Relaxed structures: Fm-3m Pt(111) on R-3c TeO3(11-20)

11 cells of Pt(111) on 2 of TeO3(11-20), with [21-3] along [2-201]; the film is strained by +3.5% and −3.7% in the plane and +0.2% along its normal. The learned potential PET-MAD placed the film on the substrate, for up to three pairs of terminations. DFT then relaxed up to 6 Å on each side of the interface, with the rest of the substrate held and the rest of the film rigid, and the same atoms of each slab alone.

The interface (O96Pt66Te32), relaxed in r2SCAN+rVV10:
194
Lattice="0.579 7.096 0 -10.3623 0 0 0 0 48" pbc="T T F"
O -7.035 4.416 7.437
O -1.854 4.416 7.437
O -8.545 4.467 7.767
O -3.364 4.467 7.767
O -7.636 1.899 8.389
O -2.455 1.899 8.389
Te -7.199 7.064 9.093
Te -2.018 7.064 9.093
Te -7.462 3.609 9.174
Te -2.281 3.609 9.174
O -9.472 0.454 9.851
O -4.29 0.454 9.851
O -5.741 3.082 9.87
O -0.56 3.082 9.87
O -7.282 5.298 10.028
O -2.101 5.298 10.028
O -6.789 0.554 10.632
O -1.608 0.554 10.632
O -8.458 2.973 10.69
O -3.277 2.973 10.69
O -9.897 5.318 10.809
O -4.716 5.318 10.809
Te -9.781 7.089 11.541
Te -4.6 7.089 11.541
Te -4.891 3.552 11.553
Te 0.29 3.552 11.553
O -5.048 1.767 12.246
O 0.133 1.767 12.246
O -6.537 4.05 12.398
O -1.356 4.05 12.398
O -8.136 6.601 12.395
O -2.955 6.601 12.395
O -9.119 4.079 13.132
O -3.938 4.079 13.132
O -5.563 6.564 13.114
O -0.382 6.564 13.114
O -7.629 1.775 13.284
O -2.448 1.775 13.284
Te -7.772 0 14.012
Te -2.591 0 14.012
Te -7.482 3.548 14.012
Te -2.301 3.548 14.012
O -7.337 5.322 14.698
O -2.156 5.322 14.698
O -9.39 0.499 14.889
O -4.209 0.499 14.889
O -5.863 3.049 14.889
O -0.682 3.049 14.889
O -6.8 0.499 15.576
O -1.619 0.499 15.576
O -8.454 3.049 15.576
O -3.273 3.049 15.576
O -4.747 5.322 15.767
O 0.434 5.322 15.767
Te -5.181 0 16.453
Te 0 0 16.453
Te -4.892 3.548 16.453
Te 0.289 3.548 16.453
O -5.036 1.774 17.14
O 0.145 1.774 17.14
O -6.51 4.047 17.331
O -1.329 4.047 17.331
O -8.165 6.597 17.331
O -2.983 6.597 17.331
O -9.101 4.047 18.017
O -3.92 4.047 18.017
O -5.574 6.597 18.017
O -0.393 6.597 18.017
O -7.627 1.774 18.208
O -2.446 1.774 18.208
Te -7.772 0 18.895
Te -2.591 0 18.895
Te -7.482 3.548 18.895
Te -2.301 3.548 18.895
O -7.337 5.322 19.581
O -2.156 5.322 19.581
O -9.39 0.499 19.772
O -4.209 0.499 19.772
O -5.863 3.049 19.772
O -0.682 3.049 19.772
O -6.8 0.499 20.459
O -1.619 0.499 20.459
O -8.454 3.049 20.459
O -3.273 3.049 20.459
O -4.747 5.322 20.65
O 0.434 5.322 20.65
Te -5.181 0 21.336
Te 0 0 21.336
Te -4.892 3.548 21.336
Te 0.289 3.548 21.336
O -5.052 1.778 22.03
O 0.135 1.776 22.03
O -6.514 4.06 22.208
O -1.314 4.063 22.246
O -8.171 6.581 22.226
O -2.995 6.608 22.247
O -9.106 4.021 22.919
O -3.922 4.037 22.924
O -5.575 6.611 22.912
O -0.411 6.621 22.898
O -7.659 1.769 23.084
O -2.476 1.796 23.11
Te -2.599 0.026 23.824
Te -7.472 3.532 23.771
Te -2.287 3.554 23.815
Te -7.202 7.091 23.798
O -7.331 5.301 24.482
O -2.2 5.336 24.501
O -5.851 3.02 24.659
O -9.357 0.469 24.751
O -4.17 0.603 24.761
O -0.734 2.957 24.775
O 0.358 5.231 25.075
O -4.788 5.412 25.283
O -1.581 0.496 25.36
O -6.835 0.559 25.361
O -8.361 3.056 25.432
O -3.224 3.143 25.482
Te -9.996 3.683 26.2
Te -4.909 3.698 26.173
Te 0.549 6.774 26.188
Te -4.657 7.054 26.235
O -5.124 1.739 27.034
O -8.549 5.56 27.111
O -10.026 1.257 27.165
O -0.763 5.913 27.308
O -3.253 6.419 27.307
O -5.944 6.365 27.6
Pt -4.997 2.183 29.131
Pt -5.737 4.842 29.141
Pt -7.088 0.371 29.226
Pt -9.783 1.014 29.203
Pt -7.788 2.916 29.177
Pt -8.499 5.47 29.16
Pt -2.131 1.651 29.306
Pt -0.174 3.552 29.265
Pt -2.947 4.121 29.284
Pt -0.814 6.141 29.272
Pt -3.46 6.739 29.287
Pt -8.1 1.379 31.433
Pt -6.048 3.336 31.35
Pt -2.562 0.079 31.516
Pt -5.345 0.722 31.466
Pt -3.346 2.66 31.53
Pt -8.837 3.97 31.472
Pt -1.276 4.598 31.541
Pt -4.064 5.252 31.514
Pt -6.835 5.89 31.491
Pt -9.572 6.566 31.477
Pt -0.525 2.041 31.572
Pt -0.979 0.504 33.749
Pt -3.768 1.153 33.732
Pt -6.528 1.815 33.683
Pt -9.277 2.457 33.731
Pt -4.509 3.734 33.728
Pt -7.239 4.379 33.706
Pt 0.357 5.029 33.718
Pt -2.451 5.671 33.743
Pt -5.226 6.332 33.735
Pt -7.984 6.978 33.723
Pt -1.721 3.093 33.766
Pt -6.967 0.281 35.963
Pt -9.741 0.926 35.963
Pt -2.152 1.572 35.963
Pt -4.925 2.217 35.963
Pt -7.698 2.862 35.963
Pt -0.11 3.507 35.963
Pt -2.883 4.152 35.963
Pt -5.657 4.797 35.963
Pt -8.43 5.442 35.963
Pt -0.841 6.087 35.963
Pt -3.615 6.732 35.963
Pt -2.603 0.054 38.211
Pt -5.376 0.699 38.211
Pt -8.149 1.344 38.211
Pt -0.561 1.989 38.211
Pt -3.334 2.634 38.211
Pt -6.107 3.279 38.211
Pt -8.881 3.924 38.211
Pt -1.292 4.57 38.211
Pt -4.066 5.215 38.211
Pt -6.839 5.86 38.211
Pt -9.612 6.505 38.211
Pt -1.003 0.472 40.5
Pt -3.776 1.117 40.5
Pt -6.55 1.762 40.5
Pt -9.323 2.408 40.5
Pt -1.734 3.053 40.5
Pt -4.508 3.698 40.5
Pt -7.281 4.343 40.5
Pt 0.308 4.988 40.5
Pt -2.466 5.633 40.5
Pt -5.239 6.278 40.5
Pt -8.013 6.923 40.5

The strained slab of Fm-3m Pt(111) alone (Pt66), relaxed in r2SCAN+rVV10:
66
Lattice="0.579 7.096 0 -10.3623 0 0 0 0 25.6" pbc="T T F"
Pt -6.885 0.371 7.21
Pt -9.659 1.016 7.209
Pt -2.069 1.661 7.209
Pt -4.843 2.306 7.21
Pt -7.617 2.951 7.209
Pt -0.028 3.596 7.21
Pt -2.802 4.241 7.21
Pt -5.574 4.886 7.21
Pt -8.348 5.531 7.21
Pt -0.759 6.176 7.21
Pt -3.532 6.822 7.21
Pt -2.557 0.134 9.478
Pt -5.331 0.779 9.478
Pt -8.104 1.424 9.478
Pt -0.515 2.069 9.478
Pt -3.289 2.715 9.478
Pt -6.062 3.36 9.478
Pt -8.836 4.005 9.478
Pt -1.247 4.65 9.478
Pt -4.02 5.295 9.478
Pt -6.794 5.94 9.478
Pt -9.567 6.585 9.478
Pt -0.988 0.534 11.701
Pt -3.762 1.179 11.7
Pt -6.535 1.824 11.701
Pt -9.309 2.469 11.7
Pt -1.72 3.114 11.701
Pt -4.493 3.759 11.7
Pt -7.267 4.404 11.7
Pt 0.322 5.05 11.701
Pt -2.451 5.695 11.7
Pt -5.225 6.34 11.7
Pt -7.998 6.985 11.701
Pt -6.987 0.289 13.923
Pt -9.761 0.934 13.923
Pt -2.172 1.58 13.923
Pt -4.945 2.225 13.923
Pt -7.719 2.87 13.923
Pt -0.13 3.515 13.923
Pt -2.903 4.16 13.923
Pt -5.677 4.805 13.923
Pt -8.45 5.45 13.923
Pt -0.861 6.095 13.923
Pt -3.635 6.74 13.923
Pt -2.623 0.062 16.171
Pt -5.396 0.707 16.171
Pt -8.17 1.352 16.171
Pt -0.581 1.997 16.171
Pt -3.354 2.642 16.171
Pt -6.128 3.287 16.171
Pt -8.901 3.933 16.171
Pt -1.312 4.578 16.171
Pt -4.086 5.223 16.171
Pt -6.859 5.868 16.171
Pt -9.633 6.513 16.171
Pt -1.023 0.48 18.459
Pt -3.796 1.125 18.459
Pt -6.57 1.77 18.459
Pt -9.343 2.416 18.459
Pt -1.754 3.061 18.459
Pt -4.528 3.706 18.459
Pt -7.301 4.351 18.459
Pt 0.288 4.996 18.459
Pt -2.486 5.641 18.459
Pt -5.259 6.286 18.459
Pt -8.033 6.931 18.459

The interface (O96Pt66Te32), relaxed in r2SCAN+rVV10:
194
Lattice="0.579 7.096 0 -10.3623 0 0 0 0 46.08" pbc="T T F"
O -8.344 4.257 6.766
O -3.162 4.257 6.766
O -6.312 6.38 6.779
O -1.131 6.38 6.779
O -7.629 1.771 7.501
O -2.448 1.771 7.501
Te -7.554 3.589 8.224
Te -2.373 3.589 8.224
Te -7.122 7.051 8.225
Te -1.941 7.051 8.225
O -9.447 0.445 8.929
O -4.266 0.445 8.929
O -5.807 3.103 8.927
O -0.626 3.103 8.927
O -7.344 5.32 9.111
O -2.162 5.32 9.111
O -6.762 0.578 9.766
O -1.581 0.578 9.766
O -8.492 2.97 9.767
O -3.311 2.97 9.767
O -4.752 5.321 9.886
O 0.429 5.321 9.886
Te -4.92 3.556 10.622
Te 0.261 3.556 10.622
Te -9.757 7.085 10.62
Te -4.576 7.085 10.62
O -5.038 1.774 11.323
O 0.143 1.774 11.323
O -6.556 4.053 11.475
O -1.375 4.053 11.475
O -8.121 6.593 11.476
O -2.94 6.593 11.476
O -9.123 4.075 12.199
O -3.942 4.075 12.199
O -5.55 6.572 12.202
O -0.369 6.572 12.202
O -7.626 1.774 12.366
O -2.445 1.774 12.366
Te -7.772 0 13.092
Te -2.591 0 13.092
Te -7.482 3.548 13.092
Te -2.301 3.548 13.092
O -7.337 5.322 13.778
O -2.156 5.322 13.778
O -9.39 0.499 13.969
O -4.209 0.499 13.969
O -5.863 3.049 13.969
O -0.682 3.049 13.969
O -6.8 0.499 14.656
O -1.619 0.499 14.656
O -8.454 3.049 14.656
O -3.273 3.049 14.656
O -4.747 5.322 14.847
O 0.434 5.322 14.847
Te -5.181 0 15.533
Te 0 0 15.533
Te -4.892 3.548 15.533
Te 0.289 3.548 15.533
O -5.036 1.774 16.22
O 0.145 1.774 16.22
O -6.51 4.047 16.411
O -1.329 4.047 16.411
O -8.165 6.597 16.411
O -2.983 6.597 16.411
O -9.101 4.047 17.097
O -3.92 4.047 17.097
O -5.574 6.597 17.097
O -0.393 6.597 17.097
O -7.627 1.774 17.288
O -2.446 1.774 17.288
Te -7.772 0 17.975
Te -2.591 0 17.975
Te -7.482 3.548 17.975
Te -2.301 3.548 17.975
O -7.337 5.322 18.661
O -2.156 5.322 18.661
O -9.39 0.499 18.852
O -4.209 0.499 18.852
O -5.863 3.049 18.852
O -0.682 3.049 18.852
O -6.8 0.499 19.539
O -1.619 0.499 19.539
O -8.454 3.049 19.539
O -3.273 3.049 19.539
O -4.747 5.322 19.73
O 0.434 5.322 19.73
Te -5.181 0 20.416
Te 0 0 20.416
Te -4.892 3.548 20.416
Te 0.289 3.548 20.416
O -5.037 1.777 21.11
O 0.144 1.772 21.11
O -1.325 4.039 21.338
O -6.51 4.066 21.277
O -8.164 6.585 21.282
O -2.99 6.605 21.336
O -9.101 4.05 21.974
O -3.916 4.048 21.991
O -5.573 6.599 21.979
O -0.402 6.598 21.992
O -7.625 1.776 22.143
O -2.45 1.774 22.191
Te -7.783 0.007 22.848
Te -7.468 3.548 22.839
Te -2.59 0.01 22.914
Te -2.309 3.537 22.913
O -7.338 5.324 23.525
O -2.165 5.322 23.618
O -9.392 0.569 23.726
O -5.868 2.978 23.729
O -4.219 0.465 23.856
O -0.677 3.078 23.851
O -6.805 0.429 24.418
O -3.321 2.953 24.449
O -8.455 3.126 24.395
O -1.584 0.604 24.455
O -4.675 5.188 24.462
O 0.33 5.46 24.456
Te -10.295 0.052 25.337
Te -4.973 3.498 25.344
Te -10.009 3.769 25.327
Te -4.663 6.872 25.341
O -5.391 1.627 26.05
O -9.797 1.911 26.025
O -6.719 4.048 26.034
O -7.998 6.513 26.015
O -1.599 3.715 26.226
O -2.733 6.883 26.238
Pt -2.123 5.307 27.348
Pt -0.728 0.053 27.881
Pt -4.154 3.547 27.878
Pt -9.652 4.603 27.909
Pt -5.112 6.052 27.874
Pt -3.376 0.771 28.025
Pt -6.152 1.498 28.028
Pt -9.069 2.046 27.998
Pt -1.447 2.803 28.036
Pt -6.912 4.023 27.978
Pt -7.803 6.595 27.953
Pt -7.8 1.036 30.145
Pt -0.313 1.654 30.221
Pt -3.051 2.289 30.182
Pt -8.525 3.585 30.218
Pt -0.974 4.254 30.237
Pt -3.721 4.917 30.173
Pt -6.5 5.553 30.205
Pt -9.293 6.156 30.221
Pt -1.687 6.78 30.204
Pt -5.039 0.373 30.275
Pt -5.742 2.981 30.28
Pt -9.407 0.61 32.428
Pt -2.563 3.828 32.447
Pt -0.518 5.772 32.448
Pt -1.822 1.259 32.47
Pt -4.583 1.902 32.496
Pt -7.375 2.534 32.466
Pt 0.225 3.186 32.475
Pt -5.329 4.493 32.476
Pt -8.1 5.119 32.457
Pt -3.286 6.404 32.467
Pt -6.077 7.066 32.45
Pt -0.656 0.206 34.698
Pt -3.429 0.851 34.698
Pt -6.203 1.496 34.698
Pt -8.976 2.141 34.698
Pt -1.387 2.787 34.698
Pt -4.161 3.432 34.698
Pt -6.934 4.077 34.698
Pt -9.708 4.722 34.698
Pt -2.119 5.367 34.698
Pt -4.892 6.012 34.698
Pt -7.666 6.657 34.698
Pt -5.02 0.434 36.946
Pt -7.794 1.079 36.946
Pt -0.205 1.724 36.946
Pt -2.978 2.369 36.946
Pt -5.752 3.014 36.946
Pt -8.525 3.659 36.946
Pt -0.936 4.304 36.946
Pt -3.71 4.949 36.946
Pt -6.483 5.594 36.946
Pt -9.257 6.239 36.946
Pt -1.668 6.885 36.946
Pt -6.62 0.015 39.234
Pt -9.394 0.66 39.234
Pt -1.805 1.305 39.234
Pt -4.578 1.95 39.234
Pt -7.352 2.596 39.234
Pt 0.237 3.241 39.234
Pt -2.536 3.886 39.234
Pt -5.31 4.531 39.234
Pt -8.083 5.176 39.234
Pt -0.494 5.821 39.234
Pt -3.268 6.466 39.234
